Relaxed point defects in Zn4Te3Se (P-43m)

Each is one defect in a periodic cell, named by the atoms that it adds and removes. Nearby atoms may have rearranged, and its site needn't be the most stable one. Unless it was free, the lattice is the bulk crystal's, which may come from another functional.

One interstitial Mg atom (MgSe12Te36Zn48, charge +2), relaxed in r2SCAN+rVV10:
97
Lattice="5.9743 11.9485 5.9743 5.9743 5.9743 -11.9485 -5.9743 11.9485 -5.9743" pbc="T T T"
Zn 1.322 19.247 -16.597
Te 0.004 14.941 -14.929
Zn 1.399 16.472 -13.346
Te 2.98 8.963 -11.942
Se 0 11.953 -11.949
Te 2.983 14.939 -11.946
Se -0.01 17.914 -11.927
Te 2.992 20.91 -11.947
Zn 4.516 10.55 -10.553
Zn 1.431 13.378 -10.516
Zn 4.526 16.449 -10.483
Zn -1.46 16.465 -10.503
Zn 1.411 19.324 -10.488
Zn 4.577 22.497 -10.493
Te 2.986 5.976 -8.959
Te 5.968 8.961 -8.961
Te 2.99 11.947 -8.964
Te -2.986 11.951 -8.961
Te -0.001 14.932 -8.958
Te 3.007 17.931 -8.963
Te 0.014 20.922 -8.971
Te 5.97 20.911 -8.959
Te 2.993 23.893 -8.963
Te 5.983 14.921 -8.946
Zn 4.516 7.371 -7.372
Zn 1.445 10.49 -7.434
Zn -1.399 13.345 -7.43
Zn 4.501 13.409 -7.419
Zn 1.463 16.471 -7.443
Zn 7.403 16.493 -7.408
Zn 4.543 19.369 -7.398
Zn 1.441 22.465 -7.405
Zn 7.403 22.464 -7.408
Zn 4.539 25.334 -7.408
Zn 7.296 10.616 -7.304
Se -0.002 5.978 -5.974
Te -2.98 8.967 -5.97
Te 2.988 8.957 -5.974
Se 0.021 11.94 -5.984
Te -2.989 14.935 -5.978
Te 2.979 14.948 -5.961
Te 8.953 14.93 -5.984
Se 5.973 17.923 -5.973
Se 0.057 17.977 -6.026
Te 2.995 20.922 -5.975
Se 5.923 12.002 -5.918
Zn -1.329 16.591 -4.652
Zn -1.398 10.498 -4.574
Zn 1.464 13.349 -4.565
Zn 1.432 7.402 -4.543
Zn 4.505 10.497 -4.512
Zn 7.433 13.417 -4.503
Zn 4.545 16.491 -4.534
Zn 10.485 16.458 -4.516
Zn 1.472 19.392 -4.516
Zn 7.404 19.357 -4.535
Zn 4.545 22.466 -4.541
Te 0.006 2.988 -2.994
Te 2.984 5.972 -2.982
Te 0.001 8.963 -2.991
Te -2.988 11.946 -2.987
Te 2.985 11.956 -2.968
Mg -2.987 14.933 -2.988
Te 0.003 14.935 -2.984
Te 5.973 14.947 -2.979
Te 2.986 17.919 -2.982
Te -0.01 20.904 -2.996
Te 5.967 20.906 -2.992
Zn 1.394 4.576 -1.457
Zn -1.459 7.424 -1.458
Zn 4.531 7.435 -1.474
Zn 1.458 22.432 -1.463
Zn 1.465 10.474 -1.448
Zn 4.551 13.394 -1.432
Zn 1.457 16.523 -1.398
Zn 7.406 16.49 -1.429
Zn -1.403 19.379 -1.403
Zn 4.541 19.36 -1.435
Zn -1.326 13.267 -1.328
Se -0.014 5.994 -0.013
Te 3.003 8.946 0.009
Se 5.976 11.948 -0.002
Te 2.99 14.936 -0.004
Te 8.958 14.931 -0.007
Se 0.016 17.942 0.015
Se 0.058 11.892 0.058
Zn 1.402 7.432 1.401
Zn 4.541 10.519 1.428
Zn 7.414 13.382 1.429
Zn 4.54 16.49 1.429
Zn 1.466 13.414 1.466
Zn 1.46 19.376 1.459
Te 2.987 5.976 2.987
Te 2.985 11.937 2.985
Te 2.988 17.911 2.988
Zn 4.503 13.418 4.504
Se 5.914 11.898 5.915

One interstitial Mg atom (MgSe12Te36Zn48), relaxed in r2SCAN+rVV10:
97
Lattice="5.9743 11.9485 5.9743 5.9743 5.9743 -11.9485 -5.9743 11.9485 -5.9743" pbc="T T T"
Zn 1.195 19.144 -16.726
Te 0.023 14.964 -14.924
Te 2.983 23.809 -14.932
Zn 1.461 16.545 -13.391
Zn 4.522 25.296 -13.398
Se 0.036 11.974 -11.951
Te -2.98 14.942 -11.952
Te 2.988 14.954 -11.956
Te 3.003 20.94 -12.045
Te 3.016 8.969 -11.931
Se 0.002 17.941 -11.948
Se 5.984 23.925 -11.937
Se 6.159 17.725 -11.761
Zn 1.459 19.399 -10.568
Zn 4.577 10.525 -10.493
Zn 1.453 13.404 -10.504
Zn 4.565 16.396 -10.453
Zn -1.44 16.495 -10.518
Zn 7.456 19.367 -10.458
Zn 4.538 22.469 -10.536
Te 3.012 5.995 -8.958
Te 0.005 8.969 -8.959
Te 6.075 8.982 -8.965
Te 2.999 11.957 -8.953
Te -0.005 14.945 -8.96
Te 3.053 17.971 -9.033
Te 5.986 20.933 -8.967
Te 3.01 23.925 -8.969
Te -2.975 11.969 -8.944
Te 5.983 14.86 -8.907
Zn 1.511 16.519 -7.531
Zn 4.58 7.452 -7.423
Zn 1.436 10.52 -7.41
Zn -1.45 13.426 -7.367
Zn 4.433 13.451 -7.359
Zn 7.396 16.476 -7.404
Zn 4.556 19.383 -7.412
Zn 1.457 22.501 -7.415
Zn 7.439 22.466 -7.403
Zn 4.566 25.354 -7.405
Zn 7.162 10.783 -7.164
Se 0.227 18.125 -6.212
Se -0.004 5.995 -5.956
Te -2.971 8.988 -5.957
Te 2.99 8.97 -5.973
Se 0.002 11.967 -5.973
Te 8.911 14.876 -5.986
Se 5.979 17.935 -5.971
Te 3.05 20.985 -5.989
Te -2.996 14.959 -5.877
Te 2.92 15.013 -5.941
Se 5.736 12.154 -5.739
Zn -1.201 16.762 -4.781
Zn 1.527 19.421 -4.582
Zn 1.434 7.42 -4.536
Zn 4.422 10.545 -4.453
Zn -1.442 10.572 -4.516
Zn 1.384 13.423 -4.516
Zn 10.435 16.402 -4.532
Zn 4.53 16.523 -4.524
Zn 7.42 19.367 -4.535
Zn 4.578 22.511 -4.528
Zn 7.372 13.449 -4.441
Te 0.014 2.998 -2.97
Te -2.976 5.981 -2.988
Te 2.99 5.981 -2.984
Te -0.005 8.98 -2.993
Te 6.01 9.038 -3.048
Te -2.981 12.067 -2.982
Mg -2.986 14.96 -2.986
Te -0.097 14.966 -2.976
Te 2.974 17.948 -2.973
Te -0.012 20.843 -3.037
Te 2.911 11.991 -2.918
Te 5.95 15.01 -2.924
Zn 4.581 7.476 -1.544
Zn 1.451 22.372 -1.525
Zn 1.447 4.547 -1.407
Zn -1.439 7.428 -1.446
Zn 1.492 10.418 -1.407
Zn 4.531 13.403 -1.417
Zn 1.406 16.5 -1.442
Zn 7.429 16.536 -1.41
Zn 4.541 19.378 -1.423
Zn -1.189 13.184 -1.192
Se -0.003 5.992 -0.004
Te 3.041 8.891 0.013
Se 5.979 11.964 0.007
Te 2.968 14.953 0.006
Zn 4.547 10.502 1.424
Zn 7.422 13.399 1.446
Zn 4.54 16.485 1.437
Zn 1.453 7.367 1.452
Zn 1.452 19.382 1.45
Te 2.993 11.919 2.994
Zn 4.51 13.386 4.505
Se 5.801 11.721 5.79

One interstitial Mg atom (MgSe12Te36Zn48, charge +1, atomic moments summing to 0.5 μB), relaxed in r2SCAN+rVV10:
97
Lattice="5.9743 11.9485 5.9743 5.9743 5.9743 -11.9485 -5.9743 11.9485 -5.9743" pbc="T T T"
Te 0.009 14.965 -14.932
Zn 1.427 16.51 -13.373
Se 0.014 11.972 -11.953
Te 2.981 14.955 -11.953
Te 3.002 20.935 -11.989
Te 2.998 8.981 -11.943
Se 0.004 17.941 -11.94
Zn 4.544 10.547 -10.525
Zn 1.439 13.393 -10.516
Zn 4.539 16.434 -10.472
Zn -1.441 16.493 -10.517
Zn 1.44 19.369 -10.523
Zn 4.57 22.497 -10.51
Te 3.011 5.999 -8.957
Te 0 8.974 -8.96
Te 6.026 8.988 -8.962
Te 2.99 11.958 -8.958
Te 0.003 14.947 -8.962
Te 3.039 17.964 -8.992
Te 5.984 20.927 -8.964
Te 3.004 23.923 -8.967
Te -2.98 11.974 -8.941
Te 5.982 14.904 -8.93
Zn 1.499 16.501 -7.49
Zn 4.556 7.431 -7.396
Zn 1.433 10.518 -7.416
Zn -1.421 13.406 -7.393
Zn 4.469 13.434 -7.387
Zn 7.398 16.495 -7.407
Zn 4.558 19.391 -7.395
Zn 1.456 22.5 -7.407
Zn 7.415 22.476 -7.411
Zn 4.553 25.359 -7.405
Zn 7.241 10.713 -7.231
Se 0.146 18.055 -6.121
Te 2.988 3.001 -5.976
Se -0.002 5.996 -5.963
Te -2.979 8.991 -5.965
Te 2.987 8.972 -5.972
Se 0.01 11.967 -5.972
Te 8.929 14.912 -5.986
Se 5.986 17.945 -5.965
Te 3.028 20.97 -5.977
Te -2.989 14.963 -5.924
Te 2.959 14.99 -5.945
Se 5.829 12.078 -5.826
Zn -4.708 13.241 -4.708
Zn -1.257 16.688 -4.707
Zn 1.5 19.417 -4.556
Zn 1.432 7.418 -4.537
Zn -1.419 10.538 -4.546
Zn 4.459 10.524 -4.475
Zn 1.429 13.394 -4.537
Zn 7.394 13.442 -4.474
Zn 10.454 16.44 -4.535
Zn 4.543 16.526 -4.519
Zn 7.426 19.381 -4.525
Zn 4.563 22.507 -4.524
Te 0.005 3.005 -2.979
Te -2.984 5.986 -2.987
Te 2.989 5.983 -2.985
Te -0.004 8.98 -2.992
Te 6.005 9.015 -3.016
Te -2.984 12.011 -2.985
Mg -2.982 14.959 -2.982
Te -0.04 14.96 -2.975
Te -2.983 17.89 -2.982
Te 2.982 17.95 -2.971
Te -0.012 20.886 -3.02
Te 2.956 11.988 -2.937
Te 5.971 14.995 -2.947
Zn -1.454 7.438 -1.454
Zn 4.56 7.46 -1.508
Zn 1.447 22.412 -1.498
Zn 1.42 4.571 -1.434
Zn 1.475 10.46 -1.434
Zn 4.553 13.415 -1.418
Zn 1.44 16.523 -1.409
Zn 7.428 16.534 -1.419
Zn -1.426 19.367 -1.426
Zn 4.545 19.384 -1.422
Zn -1.262 13.233 -1.265
Se -0.008 6.006 -0.008
Te 3.019 8.931 0.007
Se 5.984 11.97 0.01
Te 2.983 14.952 0.007
Se 0.015 17.961 0.014
Se 0.116 11.83 0.118
Zn 1.431 7.41 1.429
Zn 4.544 10.521 1.423
Zn 7.424 13.407 1.449
Zn 4.538 16.5 1.435
Zn 1.474 13.404 1.474
Zn 1.457 19.394 1.455
Te 2.99 11.936 2.989
Zn 4.503 13.412 4.503
Se 5.862 11.83 5.858

One interstitial P atom (PSe6Te18Zn24, charge -3), relaxed in r2SCAN+rVV10:
49
Lattice="-5.9743 -5.9743 5.9743 -5.9743 5.9743 5.9743 -5.9743 0 -11.9485" pbc="T T T"
Zn -7.354 1.34 -7.494
Te -8.952 -2.586 -5.984
Se -5.915 0.023 -5.961
Te -8.954 2.614 -5.981
Zn -10.323 -4.637 -4.662
Zn -7.377 -1.27 -4.513
Zn -10.565 1.357 -4.46
Te -11.867 -3.062 -3.064
Te -3.078 0.006 -3.09
Te -8.922 0.022 -2.902
Te -12.026 2.917 -2.913
Zn -10.43 -1.508 -1.457
Zn -4.597 -1.427 -1.515
Zn -7.381 1.505 -1.434
Zn -16.261 -1.3 -1.312
Zn -13.568 1.322 -1.31
Zn -10.544 4.422 -1.319
P -14.942 0.034 0.003
Se -11.634 -0.038 0.018
Se -5.968 0.023 -0.004
Se -0.313 -0.037 -0.028
Te -8.877 -2.947 0.067
Te -8.894 2.959 0.097
Zn -13.608 -1.297 1.303
Zn -10.552 -4.434 1.401
Zn -4.56 1.511 1.429
Zn -7.345 -1.421 1.507
Zn -10.389 1.371 1.489
Zn -7.374 4.543 1.479
Te -12.032 -2.892 2.907
Te -3.02 0.019 2.885
Te -11.986 2.942 2.944
Te -5.936 -3.03 3.026
Te -8.867 0.005 3.085
Te -5.891 3.081 3.063
Te -14.966 -0.03 3.356
Zn -7.533 -4.602 4.483
Zn -10.552 -1.428 4.485
Zn -4.56 -1.269 4.503
Zn -13.368 1.431 4.642
Zn -7.369 1.536 4.574
Te -9.029 -3.008 5.868
Te -9.046 3.02 5.906
Se -11.946 -0.028 5.975
Se -6.021 0.022 5.956
Zn -7.368 -1.557 7.284
Zn -10.526 1.427 7.313
Zn -7.481 4.463 7.417
Te -8.918 -0.035 8.592

One interstitial P atom (PSe6Te18Zn24, charge -1), loosely relaxed in r2SCAN+rVV10:
49
Lattice="-5.9743 -5.9743 5.9743 -5.9743 5.9743 5.9743 -5.9743 0 -11.9485" pbc="T T T"
Te -8.875 -0.05 -9.013
Zn -7.327 1.355 -7.486
Zn -10.433 -1.388 -7.384
Zn -10.329 4.426 -7.172
Se -5.968 -0.101 -6.062
Te -8.926 -2.983 -5.926
Se -11.885 0.002 -5.932
Te -8.753 2.799 -5.899
P -11.402 5.533 -5.431
Zn -4.705 1.503 -4.723
Zn -10.475 -4.541 -4.494
Zn -7.335 -1.476 -4.496
Zn -13.363 -1.374 -4.487
Zn -10.428 1.396 -4.477
Zn -13.14 4.408 -4.361
Te -3.196 0.075 -3.24
Te -11.91 -2.963 -2.981
Te -14.938 -0.038 -2.874
Te -8.875 -0.046 -2.94
Te -11.85 2.779 -2.782
Zn -10.492 -1.427 -1.416
Zn -4.358 -1.405 -1.395
Zn -7.344 1.447 -1.43
Zn -10.389 4.459 -1.412
Zn -13.376 1.33 -1.29
Se -1.102 -0.158 -0.968
Te -8.936 -2.949 0.013
Se -5.884 0.032 -0.031
Se -11.906 -0.064 0.107
Te -8.859 2.947 0.075
Zn -7.356 -1.335 1.39
Zn -13.381 -1.468 1.523
Zn -10.473 1.431 1.48
Zn -4.495 1.438 1.467
Zn -7.364 4.551 1.562
Te -5.904 -2.85 2.918
Te -11.885 -2.959 3.034
Te -8.901 0.021 3.024
Te -14.858 0.019 3.08
Te -11.86 2.985 3.059
Te -5.861 2.989 3.066
Zn -7.766 -4.083 4.156
Zn -10.521 -1.321 4.592
Zn -13.33 1.462 4.6
Zn -7.344 1.467 4.58
Te -9.018 -2.848 6.029
Se -11.953 0.031 6.06
Te -8.88 2.944 6.084
Zn -10.462 1.412 7.469

One interstitial P atom (PSe6Te18Zn24, charge +1), relaxed in r2SCAN+rVV10:
49
Lattice="-5.9743 -5.9743 5.9743 -5.9743 5.9743 5.9743 -5.9743 0 -11.9485" pbc="T T T"
Te -9.014 -0.043 -8.869
Zn -7.451 1.501 -7.445
Te -8.706 -2.802 -5.992
Se -5.943 0.107 -6.038
Te -8.934 3.052 -5.965
Se -11.966 0.039 -5.898
Zn -11.217 -4.742 -4.748
Zn -13.416 -1.395 -4.476
Zn -7.191 -1.301 -4.46
Zn -10.435 1.459 -4.549
Te -3.035 -0.034 -3.064
Te -11.913 -2.993 -3.025
Te -8.871 0.036 -3.015
Te -11.878 3.03 -3.041
Te -14.917 0.04 -2.893
Zn -10.308 -1.503 -1.506
Zn -13.187 1.407 -1.45
Zn -7.346 1.474 -1.452
Zn -10.541 4.617 -1.466
Zn -4.512 -1.422 -1.42
Se -11.738 -0.064 -0.071
Te -8.92 3.053 -0.082
Te -8.833 -2.997 0.005
Se -5.961 0 -0.005
P -15.011 0.802 0.775
Zn -10.451 -4.514 1.371
Zn -13.2 -1.462 1.384
Zn -10.386 1.432 1.375
Zn -1.64 -1.578 1.508
Zn -7.358 -1.414 1.473
Zn -4.556 1.397 1.466
Zn -7.388 4.512 1.452
Te -11.824 2.981 2.939
Te -11.839 -3.011 2.973
Te -8.921 0 2.998
Te -5.969 2.959 2.997
Te -5.985 -3.009 3.053
Te -14.642 0.005 3.137
Zn -7.609 -4.487 4.456
Zn -10.47 -1.434 4.549
Zn -4.654 -1.437 4.635
Zn -7.407 1.446 4.563
Zn -4.58 4.55 4.554
Zn -13.118 1.531 4.653
Se -6.42 5.734 5.777
Se -11.879 -0.046 6.044
Te -9.058 2.896 5.98
Te -8.984 -2.972 6.052
Zn -10.522 1.4 7.495

One interstitial P atom (PSe6Te18Zn24, charge +3), loosely relaxed in r2SCAN+rVV10:
49
Lattice="-5.9743 -5.9743 5.9743 -5.9743 5.9743 5.9743 -5.9743 0 -11.9485" pbc="T T T"
Te -8.942 -0.058 -8.931
Zn -7.44 1.466 -7.457
Se -5.865 0.141 -6.077
Te -8.938 3 -5.965
Te -8.923 -2.999 -5.897
Zn -10.776 -4.713 -4.715
Zn -7.233 -1.183 -4.675
Zn -10.509 1.439 -4.57
Zn -4.493 1.485 -4.508
P -8.792 -3.174 -3.207
Te -11.896 -2.984 -3.04
Te -6.044 -3.014 -3.011
Te -8.933 -0.041 -3.014
Te -3.021 -0.045 -3.026
Te -11.92 3 -3.001
Te -14.897 -0.01 -2.938
Zn -13.305 1.408 -1.453
Zn -10.535 -1.393 -1.382
Zn -4.549 -1.36 -1.369
Zn -7.37 1.425 -1.427
Zn -10.531 4.543 -1.438
Te -8.962 2.998 -0.05
Te -8.907 -2.983 -0.034
Se -11.925 0.01 0.001
Se -5.97 0.029 0.027
Zn -13.303 -1.457 1.385
Zn -10.468 1.409 1.39
Zn -7.359 -1.407 1.459
Zn -4.5 1.423 1.472
Zn -7.408 4.459 1.477
Te -14.886 0.088 2.931
Te -11.941 -2.976 2.994
Te -5.969 -3.006 3.022
Te -8.981 -0.022 2.97
Te -5.966 2.932 2.989
Zn -7.466 -4.557 4.496
Zn -10.454 -1.49 4.549
Zn -7.442 1.438 4.503
Zn -4.527 4.472 4.491
Zn -4.638 -1.35 4.553
Zn -13.223 1.281 4.793
Te -9.031 2.943 5.926
Se -6.094 5.826 5.862
Te -8.931 -3.026 6.001
Se -6.006 0.05 5.987
Se -11.841 -0.122 6.093
Zn -7.423 -1.398 7.366
Zn -7.484 4.444 7.393
Zn -10.475 1.438 7.474

One interstitial P atom (PSe6Te18Zn24, charge -2, atomic moments summing to 0.6 μB), relaxed in r2SCAN+rVV10:
49
Lattice="-5.9743 -5.9743 5.9743 -5.9743 5.9743 5.9743 -5.9743 0 -11.9485" pbc="T T T"
Zn -7.376 1.414 -7.469
Te -8.957 -2.779 -5.977
Se -5.975 0.026 -5.958
Te -8.954 2.822 -5.982
Zn -10.414 -4.72 -4.579
Zn -4.586 1.528 -4.58
Zn -7.377 -1.373 -4.523
Zn -10.533 1.421 -4.49
Te -11.882 -3.043 -3.06
Te -3.078 0.001 -3.094
Te -8.916 0.015 -2.966
Te -12.006 2.932 -2.924
Zn -10.412 -1.503 -1.482
Zn -4.591 -1.423 -1.508
Zn -7.375 1.484 -1.454
Zn -16.358 -1.209 -1.377
Zn -13.478 1.253 -1.394
Zn -10.568 4.439 -1.3
Se -11.628 -0.029 -0.005
Se -5.97 0.016 -0.004
Se -0.323 -0.031 -0.006
P -14.942 0.057 0
Te -8.889 -2.945 0.058
Te -8.904 2.95 0.07
Zn -13.512 -1.207 1.368
Zn -1.532 -1.504 1.472
Zn -7.352 -1.417 1.501
Zn -10.383 1.376 1.491
Zn -4.572 1.487 1.45
Zn -7.387 4.54 1.46
Te -12.009 -2.891 2.919
Te -5.956 -3.046 3.01
Te -3.028 0.016 2.956
Te -11.968 2.928 2.958
Te -8.868 0.002 3.088
Te -5.913 3.082 3.054
Te -14.967 -0.031 3.362
Zn -7.542 -4.597 4.48
Zn -10.532 -1.433 4.51
Zn -4.561 -1.378 4.512
Zn -13.361 1.444 4.649
Zn -7.361 1.524 4.577
Te -9.016 -3.02 5.902
Se -5.958 0.026 5.948
Te -9.033 3.023 5.913
Se -11.944 -0.026 5.975
Zn -7.339 -1.534 7.262
Zn -10.53 1.441 7.306
Te -8.916 -0.034 8.584

One interstitial P atom (PSe6Te18Zn24, atomic moments summing to 0.5 μB), relaxed in r2SCAN+rVV10:
49
Lattice="-5.9743 -5.9743 5.9743 -5.9743 5.9743 5.9743 -5.9743 0 -11.9485" pbc="T T T"
Te -8.859 0.015 -9.038
Zn -10.302 4.144 -7.58
Zn -10.447 -1.362 -7.445
Zn -7.279 1.388 -7.431
P -11.949 -4.955 -5.97
Te -8.872 -2.847 -5.962
Se -11.941 -0.01 -5.977
Se -5.869 0.013 -5.952
Te -8.851 2.836 -5.932
Zn -13.407 -1.366 -4.489
Zn -7.323 -1.361 -4.509
Zn -10.506 1.378 -4.521
Zn -4.453 1.427 -4.483
Zn -10.383 -4.312 -4.416
Zn -13.548 4.139 -4.34
Te -5.962 -2.974 -2.98
Te -8.929 -0.002 -2.952
Te -11.936 -2.855 -2.903
Te -14.999 0.015 -2.898
Te -2.899 0.057 -2.898
Te -11.897 2.854 -2.87
Zn -7.393 1.488 -1.458
Zn -4.471 -1.469 -1.447
Zn -10.504 -1.356 -1.358
Zn -10.483 4.53 -1.419
Zn -13.407 1.404 -1.321
Se -5.949 -0.004 -0.12
Te -8.971 -2.963 0.003
Te -8.953 2.985 0.018
Se -11.964 0.003 0.083
Zn -7.427 -1.332 1.326
Zn -4.476 1.353 1.284
Zn -13.397 -1.45 1.457
Zn -10.521 1.464 1.454
Zn -7.429 4.508 1.502
Te -5.957 2.787 2.846
Te -5.945 -2.792 2.862
Te -11.93 -2.976 2.972
Te -14.964 0.002 2.966
Te -8.98 0.003 2.961
Zn -7.492 -4.108 4.452
Zn -10.621 -1.324 4.509
Zn -7.417 1.405 4.533
Zn -13.44 1.475 4.512
Se -6.324 4.864 5.616
Te -9.085 -2.784 5.99
Se -12.091 -0.006 5.972
Te -9.108 2.776 5.998
Zn -10.679 1.325 7.463

One interstitial P atom (PSe6Te18Zn24, charge +2, atomic moments summing to 0.5 μB), relaxed in r2SCAN+rVV10:
49
Lattice="-5.9743 -5.9743 5.9743 -5.9743 5.9743 5.9743 -5.9743 0 -11.9485" pbc="T T T"
Te -8.978 -0.025 -8.936
Zn -7.47 1.485 -7.442
Te -8.929 -3.002 -6.026
Se -5.912 0.132 -6.044
Te -8.97 3.012 -5.966
Zn -10.75 -4.636 -4.65
Zn -7.305 -1.203 -4.627
Zn -10.517 1.453 -4.545
Zn -4.504 1.484 -4.5
P -8.47 -3.518 -3.489
Te -11.966 -2.993 -3.022
Te -14.92 0.001 -2.966
Te -8.941 0.026 -3.009
Te -3.027 -0.029 -2.994
Te -11.946 3.008 -2.997
Zn -10.432 -1.503 -1.495
Zn -13.296 1.371 -1.469
Zn -7.4 1.452 -1.434
Zn -10.586 4.514 -1.38
Zn -4.532 -1.331 -1.325
Se -11.871 -0.035 -0.055
Te -8.911 -2.988 0.031
Se -6.01 0.032 0.038
Te -8.957 3.015 -0.016
Zn -13.27 -1.476 1.343
Zn -1.5 -1.471 1.439
Zn -10.456 1.381 1.371
Zn -7.392 -1.421 1.485
Zn -4.537 1.442 1.457
Zn -7.418 4.503 1.492
Te -14.885 -0.06 2.944
Te -11.937 -2.972 3.002
Te -5.981 -2.999 3.026
Te -8.966 -0.001 3
Te -11.895 2.974 2.963
Te -5.976 2.962 3.001
Zn -7.463 -4.547 4.515
Zn -10.469 -1.465 4.546
Zn -4.661 -1.336 4.537
Zn -7.43 1.453 4.537
Zn -4.527 4.515 4.498
Zn -13.267 1.355 4.779
Se -6.066 5.878 5.896
Te -8.956 -3.012 5.99
Se -6.018 0.042 6.01
Te -9.015 2.971 5.964
Se -11.871 -0.084 6.073
Zn -7.441 -1.424 7.397
Zn -10.492 1.447 7.47

One interstitial Fe atom (FeSe6Te18Zn24, charge +2, atomic moments summing to 3.7 μB), relaxed in r2SCAN+rVV10:
49
Lattice="-5.9743 -5.9743 5.9743 -5.9743 5.9743 5.9743 -5.9743 0 -11.9485" pbc="T T T"
Te -8.95 -0.01 -8.943
Zn -7.434 1.424 -7.384
Te -8.994 -2.997 -5.951
Se -5.964 0.009 -5.984
Te -8.951 3.002 -5.96
Zn -10.63 -4.648 -4.636
Zn -7.375 -1.373 -4.572
Zn -10.554 1.457 -4.583
Zn -4.559 1.437 -4.531
Te -11.926 -2.995 -2.99
Fe -8.96 -3.017 -2.989
Te -14.912 -0.001 -2.966
Te -8.959 0.032 -2.985
Te -3.009 0.003 -3.007
Te -11.95 2.998 -2.99
Zn -10.541 -1.361 -1.389
Zn -4.522 -1.4 -1.406
Zn -13.364 1.437 -1.444
Zn -7.365 1.458 -1.385
Zn -10.53 4.533 -1.43
Te -8.927 -2.996 -0.024
Se -11.963 0.01 0.014
Se -5.948 0.017 0.011
Te -8.966 3.002 -0.006
Zn -1.485 -1.468 1.436
Zn -13.366 -1.44 1.445
Zn -7.363 -1.393 1.444
Zn -10.487 1.42 1.41
Zn -4.517 1.446 1.465
Zn -7.421 4.52 1.469
Te -11.943 -2.98 2.994
Te -5.974 -2.989 2.988
Te -14.937 0.031 2.99
Te -8.969 -0.012 2.971
Te -11.96 2.975 2.997
Te -5.972 2.977 2.989
Zn -7.435 -4.528 4.513
Zn -10.463 -1.468 4.541
Zn -4.585 -1.393 4.531
Zn -7.428 1.445 4.513
Zn -4.521 4.515 4.513
Zn -13.264 1.328 4.635
Se -6.03 5.912 5.924
Te -8.937 -3.004 5.995
Se -11.891 -0.059 6.026
Se -5.995 0.018 5.966
Te -8.983 2.968 5.957
Zn -7.417 -1.403 7.386
Zn -10.485 1.446 7.441

One interstitial Fe atom (FeSe6Te18Zn24, charge +4, atomic moments summing to 3.7 μB), relaxed in r2SCAN+rVV10:
49
Lattice="-5.9743 -5.9743 5.9743 -5.9743 5.9743 5.9743 -5.9743 0 -11.9485" pbc="T T T"
Zn -7.444 1.406 -7.443
Te -8.968 -3.008 -6.036
Se -5.973 0.013 -6.009
Te -8.98 2.953 -6.034
Zn -10.634 -4.58 -4.597
Zn -7.407 -1.35 -4.577
Zn -10.501 1.406 -4.593
Zn -4.535 1.419 -4.544
Te -11.929 2.977 -3.061
Te -12.004 -3.031 -3.041
Te -8.948 0.014 -3.018
Te -2.984 -0.029 -3.031
Te -5.949 2.955 -2.998
Zn -10.331 -1.653 -1.662
Zn -13.391 1.412 -1.614
Zn -7.369 1.401 -1.461
Zn -4.395 -1.295 -1.285
Zn -10.651 4.402 -1.328
Te -8.938 -3.025 0.005
Se -11.976 0.025 0
Se -5.991 -0.022 0.006
Te -8.903 2.989 -0.047
Zn -13.37 -1.575 1.388
Zn -7.383 -1.459 1.439
Fe -13.402 1.436 1.426
Zn -10.36 1.423 1.407
Zn -4.566 1.422 1.429
Zn -7.368 4.521 1.449
Te -5.993 -3.065 2.983
Te -14.935 -0.046 2.954
Te -8.937 -0.042 2.987
Te -2.988 -0.031 2.956
Te -11.916 2.97 2.96
Te -5.967 2.953 2.985
Zn -4.724 -1.297 4.373
Zn -10.498 -1.447 4.527
Zn -7.396 1.424 4.523
Zn -4.559 4.542 4.511
Zn -7.432 -4.577 4.559
Zn -13.349 1.391 4.619
Se -6.001 5.917 5.944
Te -8.981 -3.032 5.962
Se -11.929 -0.05 5.962
Se -5.997 -0.013 5.975
Te -8.965 2.929 5.96
Zn -7.443 -1.441 7.363
Zn -10.533 1.41 7.376
Zn -7.447 4.519 7.381
Te -8.992 -0.041 8.919

One interstitial Fe atom (FeSe6Te18Zn24, atomic moments summing to 2.2 μB), relaxed in r2SCAN+rVV10:
49
Lattice="-5.9743 -5.9743 5.9743 -5.9743 5.9743 5.9743 -5.9743 0 -11.9485" pbc="T T T"
Zn -7.404 -1.43 -10.502
Zn -7.423 1.422 -7.386
Se -11.934 -5.963 -5.955
Te -8.957 -2.998 -6.003
Se -6.002 -0.026 -5.951
Te -8.962 2.989 -5.969
Zn -10.499 -4.531 -4.524
Zn -7.432 -1.461 -4.514
Zn -10.525 1.442 -4.549
Zn -4.563 1.42 -4.531
Te -11.977 -2.998 -2.982
Fe -8.945 -3.017 -2.998
Te -8.963 0.023 -2.987
Te -2.985 0.004 -2.983
Te -11.944 2.988 -2.987
Te -5.973 2.987 -2.982
Zn -10.486 -1.465 -1.459
Zn -16.478 -1.427 -1.425
Zn -4.53 -1.424 -1.424
Zn -13.359 1.419 -1.443
Zn -7.4 1.44 -1.424
Zn -10.526 4.538 -1.416
Te -8.961 -2.998 0.032
Se -11.92 -0.027 -0.023
Se -5.97 0.003 0.007
Te -8.957 2.988 0
Zn -13.365 -1.437 1.425
Zn -7.398 -1.424 1.447
Zn -10.503 1.424 1.415
Zn -4.535 1.447 1.446
Zn -7.416 4.548 1.434
Te -5.974 -2.994 2.99
Te -14.931 -0.033 2.991
Te -8.959 0.002 2.989
Te -2.989 -0.001 2.988
Te -11.918 2.979 2.987
Te -5.972 3.002 2.989
Zn -7.406 -4.537 4.548
Zn -10.514 -1.428 4.534
Zn -4.548 -1.426 4.534
Zn -13.389 1.444 4.535
Zn -7.409 1.446 4.535
Te -8.964 -2.984 5.972
Se -11.96 0.01 5.96
Se -5.977 0 5.971
Te -8.956 2.99 5.979
Zn -7.417 -1.425 7.406
Zn -10.517 1.44 7.405
Te -8.966 0.002 8.96
